Relaxed structures: amorphous Si36Al35Hf29 oxynitride with 20% N

A learned potential made each cell by melting and quenching, and DFT then relaxed it at 0 K.

A cell of the glass, with its volume free (Al13Hf11N13O50Si14), relaxed in r2SCAN+rVV10:
101
Lattice="10.7764 0 0 0 10.7764 0 0 0 10.7764" pbc="T T T"
O 9.098 4.624 0.06
O 8.408 1.265 0.151
O 2.853 10.289 0.235
O 4.213 1.945 0.528
Si 10.598 4.284 0.501
Hf 9.249 8.38 0.524
O 6.705 3.096 0.777
Hf 7.305 5.02 0.801
N 0.913 5.53 0.955
Al 1.536 9.325 1.045
O 8.095 6.851 1.389
Si 6.145 10.144 1.539
O 10.394 3.052 1.604
O 2.403 7.752 1.685
O 10.528 9.321 1.746
Al 9.067 1.718 1.751
N 7.486 9.207 1.887
O 5.944 0.906 2.021
O 4.649 9.605 2.014
Hf 3.558 0.854 2.139
Si 1.372 6.493 2.257
O 1.804 10.451 2.425
O 2.284 2.458 2.468
Al 6.31 2.702 2.474
O 5.582 7.213 2.535
Al 4.041 8.054 2.509
Si 7.158 7.686 2.553
O 6.775 4.626 2.722
Al 0.619 2.359 2.964
O 7.931 2.234 3.054
N 10.144 1.022 3.198
O 0.17 7.066 3.166
O 2.453 5.771 3.272
Al 0.153 10.127 3.344
N 4.793 2.731 3.523
O 7.838 7.185 3.94
Hf 3.111 3.869 4.028
O 3.731 0.279 4.083
O 3.26 8.326 4.135
Al 8.742 1.487 4.466
O 1.05 3.319 4.469
O 9.755 9.245 4.532
Hf 7.292 5.14 4.599
O 9.222 5.16 4.608
O 1.274 9.945 4.839
Si 2.92 9.869 4.755
Hf 9.849 7.004 4.916
Al 2.786 6.727 4.972
Si 5.234 2.569 5.168
N 3.962 5.346 5.219
N 7.748 0.18 5.407
O 6.602 3.384 5.391
O 9.616 2.446 5.626
O 1.151 6.564 5.661
O 3.693 2.874 5.798
Si 8.861 9.741 5.829
Si 0.377 2.765 5.89
O 6.43 6.136 6.107
O 5.361 1.261 6.195
O 8.585 8.258 6.429
N 3.178 10.006 6.436
Si 4.867 6.028 6.466
O 4.01 7.49 6.468
N 1.31 1.558 6.607
Si 6.587 0.245 6.682
O 9.729 6.19 6.967
N 5.895 9.504 6.953
Hf 0.993 10.261 6.957
O 0.557 3.941 7.088
O 9.705 10.502 7.064
Hf 3.335 1.392 7.18
Al 0.642 5.736 7.17
Si 4.305 8.956 7.187
O 0.497 8.533 7.788
Al 8.65 7.216 7.909
O 4.656 5.575 7.996
N 7.113 0.65 8.312
Al 0.869 2.763 8.48
O 2.594 2.682 8.606
O 2.072 10.712 8.591
N 1.4 6.268 8.748
O 7.141 7.466 8.706
N 4.217 8.907 8.904
O 4.317 0.817 9.034
O 10.535 1.595 8.992
Hf 6.393 9.221 8.971
Hf 8.99 0.488 9.064
N 5.407 3.21 9.139
Si 0.491 7.621 9.113
Si 5.02 4.828 9.358
O 9.662 7.25 9.451
Si 3.384 10.263 9.48
Al 3.751 2.783 9.874
O 8.52 9.512 9.88
O 0.749 3.807 9.987
Al 1.884 5.253 10.127
Hf 6.186 1.64 10.196
O 3.522 4.613 10.204
O 5.928 5.68 10.377
O 0.687 8.52 10.46
O 5.98 10.326 10.687

A cell of the glass, with its volume free (Al14Hf11N12O51Si13), relaxed in r2SCAN+rVV10:
101
Lattice="10.5903 0 0 0 10.5903 0 0 0 10.5903" pbc="T T T"
O 0.701 8.153 0.025
Al 3.661 0.351 0.051
Hf 3.968 7.099 0.186
O 6.696 8.459 0.211
N 8.839 6.795 0.383
Hf 9.363 8.951 0.451
O 3.062 9.179 0.526
O 5.649 5.615 0.581
O 7.757 2.395 0.76
O 2.053 1.117 0.974
Si 1.769 4.347 1.142
O 0.402 5.242 1.103
O 3.187 5.255 1.204
Si 1.584 8.868 1.247
O 4.544 1.208 1.319
N 0.323 9.831 1.832
O 10.222 2.498 1.888
Si 8.87 6.395 2.037
Al 8.62 3.041 2.094
Al 4.752 5.395 2.09
Hf 6.39 8.548 2.18
O 8.349 9.27 2.193
N 4.642 7.277 2.319
O 2.049 7.797 2.389
O 1.987 3.431 2.492
O 8.497 4.819 2.462
Hf 0.875 1.302 2.647
Si 4.567 0.782 2.846
O 7.397 6.862 2.763
O 5.489 10.07 2.926
O 9.943 7.148 2.961
O 2.994 0.311 3.387
Si 3.29 7.369 3.373
O 5.565 4.817 3.53
Hf 9.856 9.039 3.627
O 8.038 2.708 3.707
Al 7.237 5.356 3.711
O 9.78 0.591 3.864
O 5.053 1.849 3.96
N 2.964 5.868 4.147
Al 2.008 3.737 4.221
O 1.087 9.276 4.498
Si 8.722 1.588 4.621
O 1.273 2.127 4.551
N 3.597 8.571 4.657
Si 2.574 9.963 4.687
O 6.397 8.826 5.034
Al 4.51 5.091 5.082
O 7.57 0.618 5.173
O 3.533 3.52 5.159
O 0.764 4.671 5.152
O 7.7 5.893 5.28
Si 4.83 2.454 5.457
Al 1.718 6.136 5.505
Si 5.005 8.194 5.584
N 8.997 8.834 5.604
O 9.617 2.334 5.788
O 5.118 6.602 5.776
Si 7.559 9.727 5.835
O 0.423 7.19 5.978
N 2.131 0.168 6.141
N 5.834 3.69 6.094
Al 0.846 1.577 6.244
Al 10.258 3.893 6.309
O 4.59 1.337 6.59
Al 7.273 4.759 6.552
Hf 0.686 9.189 6.714
Hf 9.109 7.078 6.824
O 9.032 4.884 6.997
O 2.701 5.979 6.972
O 4.737 8.786 7.092
O 0.98 3.121 7.27
O 7.14 9.993 7.348
O 10.382 0.424 7.413
Hf 3.528 0 7.738
Al 3.573 7.304 7.916
Al 5.459 3.606 8.009
N 2.225 8.626 7.96
O 6.528 5.055 8.116
O 10.179 8.218 8.175
O 3.836 3.919 8.343
O 7.687 7.414 8.251
Hf 2.05 4.484 8.466
O 8.662 2.091 8.705
Si 9.583 0.775 8.835
O 0.256 5.802 8.832
Hf 6.27 9.004 8.815
Al 1.056 7.479 8.985
N 2.726 1.094 9.146
N 5.055 7.26 9.105
O 6.256 2.728 9.245
O 4.861 10.251 9.423
O 2.563 6.468 9.473
O 8.758 10.145 9.575
Hf 6.954 6.169 9.741
Si 7.734 2.871 9.824
O 0.123 1.166 9.899
O 8.398 4.442 9.923
Si 1.59 1.805 10.144
N 1.643 3.498 10.262
Al 9.929 5.388 10.281

A cell of the glass, with its volume free (Al13Hf11N13O50Si14), relaxed in r2SCAN+rVV10:
101
Lattice="10.7211 0 0 0 10.7211 0 0 0 10.7211" pbc="T T T"
O 5.396 2.287 0.011
O 6.882 7.965 0.002
Hf 0.676 9.729 0.007
Hf 7.136 1.23 0.163
O 1.23 4.655 0.194
Hf 0.975 2.541 0.382
O 2.961 2.254 0.491
Al 4.38 6.986 0.727
O 2.54 9.902 0.817
Si 8.538 4.751 0.954
Al 0.747 6.13 1.009
O 6.016 10.43 0.977
O 9.484 3.367 1.14
Si 6.439 8.862 1.242
O 9.687 5.918 1.412
O 8.452 0.674 1.537
Al 4.566 2.594 1.614
O 2.91 6.475 1.568
O 10.562 9.344 1.697
N 4.977 8.231 1.968
O 0.457 1.958 2.241
O 4.116 4.193 2.202
O 7.607 4.937 2.256
Hf 3.614 9.882 2.413
O 7.467 8.65 2.52
O 6.167 2.706 2.587
Si 9.951 2.896 2.656
O 0.891 6.296 2.82
O 4.135 1.255 2.973
Si 8.253 0.668 3.126
Si 2.451 6.727 3.11
O 1.965 0.048 3.416
Al 6.388 4.404 3.399
Al 9.927 5.975 3.404
O 2.355 8.329 3.407
Hf 0.455 9.38 3.53
O 8.766 2.221 3.558
O 10.244 4.176 3.562
O 2.194 3.213 3.705
Si 3.459 4.174 3.687
O 6.84 0.396 3.804
Hf 6.17 8.047 3.879
Al 2.543 1.558 4.026
Al 5.651 1.689 4.013
O 9.419 10.613 3.968
N 5.81 6.072 4.102
O 9.944 7.861 4.129
N 3.147 5.757 4.338
O 4.653 9.541 4.403
O 4.721 3.493 4.542
O 7.116 3.813 5.043
N 9.171 5.789 5.104
Si 4.591 6.093 5.297
Al 9.91 0.552 5.55
Hf 9.067 3.85 5.476
Si 9.172 7.383 5.541
O 0.482 10.055 5.501
O 7.573 7.994 5.558
O 2.925 1.555 5.708
O 5.772 1.713 5.84
O 10.378 2.211 5.859
Si 4.33 9.213 5.975
N 4.713 7.577 6.142
Al 5.76 3.523 6.177
O 4.779 5.003 6.588
O 3.014 9.881 6.639
O 5.633 9.748 6.893
N 10.02 7.838 6.956
Al 6.441 8.02 7.049
Si 2.793 0.792 7.103
N 9.293 0.25 7.255
Hf 0.431 9.565 7.429
N 9.027 3.789 7.524
O 1.265 0.785 7.659
Hf 5.856 0.94 7.688
Hf 10.223 2.125 8.026
O 6.459 3.126 7.973
O 7.782 8.709 8.02
O 6.257 6.674 8.21
N 3.954 1.235 8.278
N 2.257 6.188 8.429
Si 9.208 7.861 8.458
Si 8.452 10.18 8.499
Hf 4.382 5.852 8.616
Si 7.931 3.613 8.814
O 1.75 9.013 8.87
O 0.956 3.147 8.983
N 7.108 0.223 9.139
O 3.572 4.028 9.137
Al 1.848 4.621 9.21
N 9.802 9.317 9.228
O 8.807 6.631 9.314
Si 2.173 7.536 9.407
O 8.624 2.249 9.508
Al 3.928 2.391 9.693
Al 7.056 6.422 9.844
O 3.741 7.637 9.884
O 0.302 0.922 10.214
N 7.708 4.616 10.199
O 5.309 5.832 10.453
O 1.043 7.478 10.628

A cell of the glass, with its volume free (Al13Hf11N13O50Si14), relaxed in r2SCAN+rVV10:
101
Lattice="10.7121 0 0 0 10.7121 0 0 0 10.7121" pbc="T T T"
Hf 9.648 4.065 0.001
Si 3.093 1.615 0.169
O 8.556 5.871 0.246
Hf 10.426 0.762 0.332
O 8.916 8.398 0.357
O 4.547 6.767 0.55
O 4.172 0.743 1.071
N 5.818 9.216 1.114
Hf 7.722 9.821 1.088
N 8.035 3.47 1.221
Si 1.323 6.4 1.238
O 2.717 2.765 1.329
Hf 6.662 4.929 1.308
N 10.522 2.576 1.405
N 0.134 5.229 1.383
Hf 9.281 6.899 1.907
O 0.397 10.285 1.86
N 8.75 0.704 2.035
O 7.143 6.787 2.044
O 0.626 7.724 1.952
Si 8.901 2.415 2.198
O 2.536 5.867 2.212
Al 3.907 7.002 2.221
O 3.254 8.673 2.221
O 5.219 3.951 2.336
Al 4.613 9.981 2.296
Hf 1.202 3.73 2.536
Al 1.578 9.155 2.501
Hf 4.287 2.115 2.708
O 8.563 8.865 2.879
O 5.686 0.588 3.072
O 3.011 0.449 3.238
O 4.996 6.353 3.405
Hf 9.771 10.351 3.48
O 8.815 2.765 3.753
O 2.94 3.621 3.769
O 5.479 8.971 3.835
O 0.704 1.713 3.909
Al 4.506 4.666 3.874
N 8.869 6.337 3.853
Hf 7.02 7.465 3.966
O 0.143 4.354 4.266
N 1.08 9.684 4.278
Si 1.86 0.58 4.391
O 4.992 2.691 4.515
Al 6.259 10.384 4.493
O 0.65 6.971 4.666
Si 10.166 5.827 4.808
Al 10.116 2.638 4.894
O 9.504 0.676 5.231
Si 1.168 8.329 5.413
O 6.909 1.038 5.499
N 7.617 9.42 5.5
O 2.749 8.065 5.635
O 2.547 1.203 5.678
O 7.113 3.976 5.695
N 4.51 5.029 5.692
Al 6.138 2.548 5.821
N 6.497 6.814 5.909
Hf 3.349 3.059 5.98
Si 8.217 0.196 6.104
Si 6.179 5.172 6.224
O 9.825 5.711 6.371
Hf 4.193 7.037 6.427
O 10.088 2.955 6.594
O 0.266 8.66 6.689
Al 7.007 8.32 6.909
O 1.863 3.793 6.984
N 4.856 2.385 7.113
O 5.243 8.708 7.195
O 8.4 0.602 7.638
Si 0.597 3.042 7.64
O 6.107 5.038 7.833
O 0.994 1.52 7.989
Al 9.844 5.388 8.026
O 3.484 6.501 8.117
O 8.305 8.424 8.117
O 2.658 10.122 8.119
Al 10.114 8.578 8.167
Al 4.316 9.686 8.349
Si 5.187 1.826 8.646
Si 1.447 0.195 8.805
O 5.387 0.233 8.781
O 0.176 4.145 8.835
O 8.426 4.633 8.853
O 10.003 6.916 8.926
N 6.807 2.449 8.96
Si 6.854 4.173 8.956
Si 8.12 1.358 9.067
O 0.087 9.976 9.108
O 9.456 2.114 9.661
O 3.983 2.281 9.688
Al 3.372 6.944 9.75
Al 8.37 7.315 9.731
O 4.191 8.558 9.725
O 6.62 7.471 9.784
O 8.106 0.142 10.153
O 6.019 4.647 10.245
N 1.704 0.813 10.389
O 1.864 6.805 10.51
Si 5.471 8.081 10.689

A cell of the glass, with its volume free (Al14Hf11N12O51Si13), relaxed in r2SCAN+rVV10:
101
Lattice="10.8612 0 0 0 10.8612 0 0 0 10.8612" pbc="T T T"
O 9.553 5.173 0.202
Hf 6.141 6.303 0.153
Al 8.49 3.758 0.28
O 4.385 7.734 0.31
O 7.407 0.855 0.447
N 2.018 2.112 0.735
O 6.928 4.518 0.702
Si 10.436 10.511 0.878
O 7.867 7.338 1.028
Si 0.062 5.633 1.149
O 6.168 9.568 1.151
Hf 2.741 0.401 1.456
O 1.037 10.27 1.466
O 3.157 4.993 1.64
O 10.181 7.014 1.744
Si 8.14 1.145 1.896
N 8.593 2.825 1.972
Al 4.826 8.24 1.984
O 9.349 0.037 2.058
O 5.65 6.582 2.125
Hf 2.083 3.447 2.268
N 0.322 4.513 2.317
Si 8.651 6.96 2.436
Al 7.206 4.177 2.499
O 4.188 10.075 2.527
O 3.76 1.866 2.664
Al 5.99 10.31 2.78
O 7.032 0.78 3.046
O 8.286 5.483 2.956
Al 10.085 3.303 3.131
O 3.438 7.707 3.079
Hf 4.224 5.597 3.167
N 5.632 3.96 3.271
O 0.661 2.218 3.405
O 8.593 8.098 3.521
O 5.923 8.782 3.604
Si 4.547 2.795 3.768
Al 3.194 9.311 3.863
O 2.04 10.604 4.009
N 3.181 3.86 4.165
Al 1.123 1.084 4.62
O 9.356 3.421 4.773
O 4.973 1.881 5.056
O 4.856 6.388 5.08
Al 5.537 8.086 5.141
Al 8.714 8.123 5.211
O 10.354 0.928 5.468
O 3.958 8.973 5.465
Si 2.557 3.721 5.729
O 9.718 9.368 5.767
O 1.191 4.541 5.853
O 9.207 6.579 5.941
O 2.096 2.066 5.965
Al 9.053 2.131 5.956
O 7.077 8.096 6.042
Hf 10.147 4.814 6.375
O 0.912 7.752 6.434
Si 4.533 5.772 6.583
Si 10.437 10.512 6.565
O 1.281 10.428 6.726
O 7.404 2.099 6.784
N 3.936 4.116 6.788
Hf 5.232 2.056 6.974
Hf 2.612 8.624 7.021
O 9.961 2.922 7.246
O 3.473 6.83 7.221
Al 2.243 0.952 7.377
O 8.217 4.76 7.352
O 5.904 6.004 7.366
Hf 7.759 6.687 7.528
N 3.973 0.528 7.693
Si 0.193 7.384 7.867
N 9.753 0.175 7.99
Al 7.54 3.366 8.128
N 10.83 5.715 8.143
O 5.817 3.362 8.447
N 9.551 8.009 8.41
O 3.807 8.92 8.737
Al 4.163 4.247 8.822
O 1.486 8.014 8.765
O 1.435 1.288 8.88
O 2.541 5.23 8.987
Hf 10.238 1.948 9.052
Al 9.332 9.701 9.122
Si 4.184 10.487 9.154
O 3.455 2.797 9.405
Si 0.943 5.092 9.382
O 5.725 10.778 9.549
O 8.47 2.967 9.579
O 7.582 6.535 9.554
N 0.654 3.489 9.707
O 4.737 5.67 9.746
Hf 3.055 7.054 9.817
O 7.778 9.411 9.868
Si 1.994 2.465 9.982
Hf 9.354 7.232 10.442
O 3.375 10.736 10.536
O 10.205 0.88 10.713
N 0.971 6.261 10.706
Si 6.772 10.339 10.695
O 10.1 9.211 10.763

A cell of the glass, with its volume free (Al13Hf11N13O50Si14), relaxed in r2SCAN+rVV10:
101
Lattice="10.6529 0 0 0 10.6529 0 0 0 10.6529" pbc="T T T"
O 10.05 10.096 0.058
O 0.039 6.615 0.233
N 7.159 9.62 0.336
N 9.176 4.375 0.494
Al 1.158 10.473 0.535
Si 4.337 0.321 0.695
N 2.738 0.732 1.039
O 5.448 1.507 1.031
Hf 2.958 7.56 1.118
O 1.9 3.513 1.169
Al 6.491 8.081 1.199
O 7.953 7.063 1.254
O 1.36 8.829 1.282
O 4.472 9.371 1.252
Hf 8.53 10.607 1.301
O 0.378 1.487 1.382
O 8.272 2.081 1.435
Al 9.88 2.918 1.415
O 5.067 6.783 1.546
N 6.651 4.339 1.747
Al 8.218 5.427 1.731
Si 1.949 1.935 1.82
Hf 10.213 7.76 1.872
O 1.941 6.282 2.227
Si 5.341 5.304 2.3
O 3.932 4.511 2.409
Hf 6.408 2.106 2.717
N 9.128 9.254 2.677
O 10.485 3.591 2.937
O 9.465 6.086 2.939
Hf 2.006 4.521 3.099
O 6.254 8.647 3.077
Al 4.658 9.42 3.077
O 7.336 0.439 3.163
O 4.614 0.534 3.236
N 2.363 2.37 3.38
O 3.151 8.603 3.358
Al 7.689 9.467 3.747
O 0.372 7.602 3.838
O 5.611 5.504 3.976
Si 3.714 1.622 4.092
O 7.708 2.98 4.136
N 5.066 2.744 4.322
Al 9.416 3.361 4.33
Si 10.135 6.263 4.468
Al 1.806 8.475 4.478
Si 4.778 4.384 4.801
O 0.935 5.369 4.81
O 3.205 4.844 4.955
O 9.198 4.956 5.028
O 10.132 2.139 5.335
O 0.807 9.745 5.301
N 3.036 0.829 5.395
Al 6.706 2.855 5.608
O 7.958 9.483 5.577
O 2.436 7.377 5.7
O 5.42 10.182 5.671
Si 2.165 5.833 5.866
O 9.663 7.069 5.889
Hf 1.012 1.11 6.007
O 7.332 1.301 6.284
O 5.348 4.088 6.321
Si 6.862 10.381 6.439
Si 4.071 0.118 6.452
Hf 9.965 9.016 6.548
O 7.748 3.652 6.804
Hf 8.668 5.472 7.003
O 1.658 2.593 7.269
O 10.166 3.912 7.314
O 7.001 6.506 7.306
O 3.381 9.651 7.329
N 10.215 0.385 7.384
O 4.668 1.34 7.443
Hf 9.052 2.135 7.429
N 2.003 5.37 7.467
Si 1.046 3.972 7.875
O 0.724 8.616 7.919
N 6.589 10.192 8.09
Hf 4.968 3.692 8.32
O 4.572 5.921 8.252
O 8.931 8.936 8.422
Al 2.285 9.209 8.556
Si 5.538 0.688 8.719
Si 6.159 6.258 8.676
O 9.335 5.84 8.807
Al 2.965 6.347 8.807
Al 10.396 9.934 8.962
O 6.083 2.16 9.189
O 8.719 2.262 9.329
N 6.465 4.701 9.303
Al 7.361 8.999 9.279
O 1.454 10.448 9.448
O 3.43 3.403 9.535
N 0.818 4.23 9.564
O 6.335 7.551 9.624
O 2.916 7.939 9.586
O 4.471 0.079 9.743
Si 10.162 5.319 10.087
Si 2.299 4.181 10.379
Hf 7.362 3.283 10.452
O 2.881 5.701 10.5
